Relaxed surfaces of LaInSb2 (Pnma)

Miller indices refer to the conventional cell with roughly a = 23.8 Å, b = 4.4 Å, c = 4.6 Å. A slab's termination, or an adsorbate's site, needn't be the most stable one. Unless it was free, the lattice is the bulk crystal's, which may come from another functional.

A (100) slab (8 In, 8 La and 16 Sb atoms), relaxed in r2SCAN with the first 20 atoms held:
32
Lattice="4.5804 0 0 0 8.7448 0 0 0 39.4762" pbc="T T F"
Sb 2.159 1.093 14.026
Sb 4.449 3.279 13.985
Sb 2.159 5.465 14.026
Sb 4.449 7.652 13.985
La 4.448 1.093 16.564
La 4.448 5.465 16.564
Sb 2.167 3.279 17.673
Sb 2.167 7.652 17.673
In 1.004 1.093 19.738
In 1.004 5.465 19.738
In 3.576 3.279 20.191
In 3.576 7.652 20.191
Sb 2.413 1.093 22.256
Sb 2.413 5.465 22.256
La 0.132 3.279 23.365
La 0.132 7.652 23.365
Sb 0.131 1.093 25.945
Sb 2.422 3.279 25.903
Sb 0.131 5.465 25.945
Sb 2.422 7.652 25.903
In 4.449 3.324 8.106
In 2.158 5.465 8.099
In 4.449 7.607 8.106
Sb 4.448 1.093 10.157
Sb 4.449 5.465 10.482
La 2.158 3.239 11.434
La 2.158 7.692 11.434
La 2.428 1.093 28.418
La 2.429 5.465 28.617
Sb 0.139 3.248 29.521
Sb 0.139 7.683 29.521
In 0.134 1.093 31.44

A (100) slab (4 In, 4 La and 8 Sb atoms), relaxed in r2SCAN with the first 8 atoms held:
16
Lattice="4.3724 0 0 0 4.5804 0 0 0 37.4113" pbc="T T F"
Sb 3.279 2.159 14.026
Sb 1.093 4.449 13.985
La 3.279 4.448 16.564
Sb 1.093 2.167 17.673
In 3.279 1.004 19.738
In 1.093 3.576 20.191
Sb 3.279 2.413 22.256
La 1.093 0.132 23.365
In 3.279 2.166 7.948
In 1.093 4.456 7.972
Sb 3.279 4.445 10.341
La 1.093 2.153 11.443
Sb 3.279 0.115 25.94
Sb 1.093 2.426 25.915
La 3.279 2.42 28.567
Sb 1.093 0.131 29.335

A (211) slab (16 In, 16 La and 32 Sb atoms), relaxed in r2SCAN with the first 28 atoms held:
64
Lattice="6.3322 0 0 -0.2941 24.6612 0 0 0 28.2601" pbc="T T F"
Sb 2.757 3.126 11.744
Sb 5.923 3.167 11.755
Sb 0.96 23.856 12.343
In 5.088 8.892 12.449
La 4.413 0.268 12.621
La 2.801 17.904 12.582
In 1.979 21.173 12.638
In 4.941 21.66 12.566
In 2.126 9.28 12.754
Sb 5.961 18.977 12.86
Sb 1.291 15.005 13.448
Sb 4.457 15.045 13.459
La 1.247 5.214 13.934
Sb 6.108 11.076 14.036
Sb 4.42 6.284 14.224
La 2.948 12.146 14.326
Sb 6.07 2.315 14.801
Sb 2.904 2.356 14.812
Sb 4.273 23.045 15.4
In 2.069 8.081 15.506
La 6.114 17.092 15.639
In 1.922 20.849 15.622
In 5.292 20.361 15.694
La 1.1 24.118 15.678
In 5.439 8.468 15.811
Sb 2.942 18.166 15.917
Sb 1.438 14.234 16.516
Sb 4.604 14.194 16.505
Sb 4.121 7.744 8.044
La 1.02 6.644 8.083
Sb 5.714 3.849 8.763
Sb 2.788 3.858 8.824
Sb 4.22 0 9.227
In 1.801 9.601 9.316
In 1.76 22.483 9.497
La 1.095 1.054 9.601
In 5.121 9.868 9.642
In 5.071 22.11 9.646
Sb 2.703 19.747 9.72
La 5.88 18.653 9.76
Sb 4.275 15.779 10.442
Sb 1.326 15.783 10.505
La 4.274 6.032 10.903
Sb 2.775 11.802 10.911
Sb 1.119 7.076 11.205
La 5.971 12.918 11.267
La 4.557 4.442 16.993
Sb 3.077 10.285 17.055
Sb 1.421 5.558 17.349
La -0.078 11.329 17.357
Sb 2.869 1.577 17.755
Sb 6.252 1.581 17.818
Sb 1.198 22.275 18.54
La 4.354 23.369 18.5
In 5.407 7.492 18.618
In 5.163 19.911 18.614
La 3.1 16.307 18.659
In 2.142 19.539 18.763
In 2.395 7.759 18.945
Sb -0.024 17.36 19.033
Sb 1.407 13.502 19.436
Sb 4.813 13.511 19.497
Sb 0.075 9.617 20.216
La 3.175 10.717 20.177

A (011) slab (16 In, 16 La and 32 Sb atoms), relaxed in r2SCAN:
64
Lattice="6.3322 0 0 0 23.8362 0 0 0 26.8922" pbc="T T F"
Sb 0.951 2.367 7.745
Sb 4.117 9.551 7.745
La 4.167 3.363 8.028
La 1.001 8.555 8.028
Sb 1.28 17.871 8.29
Sb 4.446 17.883 8.29
In 4.963 0.229 8.548
In 1.797 11.689 8.548
In 5.123 11.975 8.83
In 1.956 23.78 8.83
Sb 5.802 5.944 9.326
Sb 2.636 5.974 9.326
Sb 2.805 14.203 9.501
Sb 5.971 21.552 9.501
La 6.007 15.276 9.634
La 2.841 20.479 9.634
La 1.095 3.359 10.926
La 4.261 8.56 10.926
Sb 4.281 2.236 10.993
Sb 1.115 9.682 10.993
Sb 1.313 17.854 11.19
Sb 4.479 17.9 11.19
In 1.803 0.163 11.8
In 4.969 11.755 11.8
In 2.045 12.275 11.892
In 5.211 23.479 11.892
Sb 2.719 5.936 12.404
Sb 5.885 5.982 12.404
Sb 6.113 14.229 12.788
La 2.973 15.335 12.783
La 6.139 20.419 12.783
Sb 2.947 21.526 12.788
Sb 1.249 2.311 14.105
La 4.388 3.417 14.11
La 1.222 8.501 14.11
Sb 4.415 9.607 14.105
Sb 1.477 17.9 14.488
Sb 4.643 17.855 14.488
In 5.317 0.357 15
In 2.15 11.561 15
In 5.559 12.081 15.092
In 2.392 23.673 15.092
Sb 6.049 5.936 15.702
Sb 2.883 5.982 15.702
Sb 3.08 14.155 15.899
Sb 6.246 21.6 15.899
La 6.267 15.277 15.967
La 3.101 20.478 15.967
La 1.354 3.358 17.258
La 4.521 8.561 17.258
Sb 4.556 2.284 17.391
Sb 1.39 9.634 17.391
Sb 1.559 17.862 17.566
Sb 4.725 17.892 17.566
In 2.239 0.057 18.062
In 5.405 11.861 18.062
In 2.398 12.148 18.344
In 5.565 23.607 18.344
Sb 2.915 5.965 18.602
Sb 6.081 5.953 18.602
La 3.194 15.281 18.864
La 0.028 20.473 18.864
Sb 0.078 14.285 19.148
Sb 3.244 21.469 19.148

A (111) slab (16 In, 16 La and 32 Sb atoms), relaxed in r2SCAN with the first 24 atoms held:
64
Lattice="6.3322 0 0 3.0191 24.0451 0 0 0 28.5017" pbc="T T F"
Sb 1.107 8.41 11.92
Sb 5.961 20.41 12.089
Sb 2.757 4.546 12.997
Sb 5.923 4.588 13.002
In 5.088 10.355 12.963
In 2.126 10.778 13.216
Sb 7.623 16.545 13.177
Sb 4.457 16.587 13.182
Sb 1.254 0.723 14.09
La 4.413 1.823 14.23
Sb 6.108 12.723 14.259
La 2.948 13.821 14.411
In 8.254 22.618 14.591
In 5.292 22.144 14.724
La 1.247 6.896 14.903
Sb 4.42 7.994 15.055
La 6.114 18.894 15.084
Sb 2.942 19.994 15.224
Sb 6.07 4.13 16.132
Sb 2.904 4.172 16.138
In 2.069 9.939 16.099
Sb 4.604 16.129 16.312
Sb 7.77 16.171 16.318
In 5.439 10.362 16.351
Sb 0.99 1.59 7.793
La 4.189 2.562 8.183
In 8.056 23.425 8.222
In 5.044 23.075 8.511
Sb 4.123 8.698 8.729
La 1.012 7.647 8.852
Sb 2.675 20.759 8.854
La 5.868 19.685 9.058
Sb 5.753 4.95 9.83
Sb 2.716 4.976 9.837
In 1.776 10.717 9.755
In 5.095 11.002 10.065
Sb 4.265 16.935 10.095
Sb 7.661 16.963 10.165
Sb 4.29 1.063 10.971
La 1.11 2.221 11.082
Sb 2.775 13.069 11.074
La 5.971 14.211 11.281
In 8.274 22.451 11.484
In 4.863 23.017 11.492
La 4.265 7.317 11.773
La 2.831 19.311 11.997
Sb 4.511 0.27 17.285
La 1.333 1.38 17.35
Sb 3.079 12.321 17.353
La 6.259 13.396 17.517
In 5.253 22.015 17.666
In 8.565 21.689 17.829
La 4.531 6.539 18.027
La 3.137 18.478 18.186
Sb 1.399 7.667 18.255
Sb 6.372 19.552 18.426
Sb 5.967 3.749 19.039
Sb 3.022 3.763 19.031
In 5.424 9.761 19.256
Sb 7.759 15.806 19.304
Sb 4.831 15.82 19.376
In 2.411 10.045 19.539
La 3.185 13.142 20.397
Sb 6.423 12.064 20.571

A (301) slab (12 In, 12 La and 24 Sb atoms), relaxed in r2SCAN:
48
Lattice="4.3724 0 0 0 27.5133 0 0 0 26.0788" pbc="T T F"
In 3.279 18.034 7.205
Sb 1.093 20.119 7.748
In 1.093 3.578 7.822
Sb 1.093 6.494 8.08
Sb 1.093 24.756 8.129
Sb 1.093 11.295 8.328
La 1.093 0.422 8.944
La 1.093 14.471 9.175
La 3.279 22.179 9.222
La 3.279 8.78 9.487
In 3.279 5.459 9.88
Sb 3.279 25.552 9.934
Sb 3.279 2.568 10.07
Sb 3.279 12.075 10.157
In 1.093 18.754 10.187
Sb 3.279 16.479 10.352
Sb 1.093 22.502 11.733
In 3.279 20.08 11.805
In 1.093 6.071 11.879
Sb 1.093 8.946 11.924
Sb 1.093 26.895 12.048
Sb 1.093 13.297 12.267
La 1.093 2.784 12.642
La 1.093 16.689 12.875
La 3.279 24.55 13.204
La 3.279 10.942 13.437
Sb 3.279 0.428 13.812
Sb 3.279 14.343 14.031
Sb 3.279 4.779 14.155
In 3.279 7.655 14.2
Sb 3.279 18.736 14.346
In 1.093 21.159 14.274
Sb 1.093 24.76 15.727
Sb 1.093 1.65 15.922
In 3.279 22.485 15.892
Sb 1.093 11.158 16.009
Sb 1.093 15.687 16.145
In 1.093 8.266 16.198
La 1.093 4.945 16.592
La 1.093 19.059 16.857
La 3.279 26.768 16.904
La 3.279 13.303 17.135
Sb 3.279 2.431 17.751
Sb 3.279 16.483 17.949
Sb 3.279 7.232 17.999
In 3.279 10.147 18.256
Sb 3.279 21.12 18.33
In 1.093 23.205 18.874

A (100) slab (8 In, 8 La and 16 Sb atoms), relaxed in r2SCAN:
32
Lattice="4.3724 0 0 0 9.1607 0 0 0 39.9291" pbc="T T F"
In 1.093 4.367 8.091
In 3.279 1.968 8.314
Sb 3.279 4.382 10.347
Sb 3.279 9.049 10.376
La 1.093 6.77 11.303
La 1.093 2.086 11.473
Sb 1.093 4.431 13.971
Sb 3.279 6.735 13.976
Sb 1.093 8.972 13.998
Sb 3.279 2.156 14.054
La 3.279 4.451 16.557
La 3.279 9.014 16.568
Sb 1.093 2.161 17.672
Sb 1.093 6.738 17.676
In 3.279 1.009 19.734
In 3.279 5.588 19.738
In 1.093 3.573 20.191
In 1.093 8.152 20.195
Sb 3.279 2.422 22.254
Sb 3.279 6.999 22.257
La 1.093 0.147 23.361
La 1.093 4.71 23.372
Sb 3.279 0.189 25.931
Sb 1.093 7.004 25.875
Sb 1.093 2.426 25.953
Sb 3.279 4.73 25.958
La 3.279 7.075 28.456
La 3.279 2.391 28.627
Sb 1.093 0.112 29.553
Sb 1.093 4.779 29.582
In 1.093 7.192 31.616
In 3.279 4.793 31.838
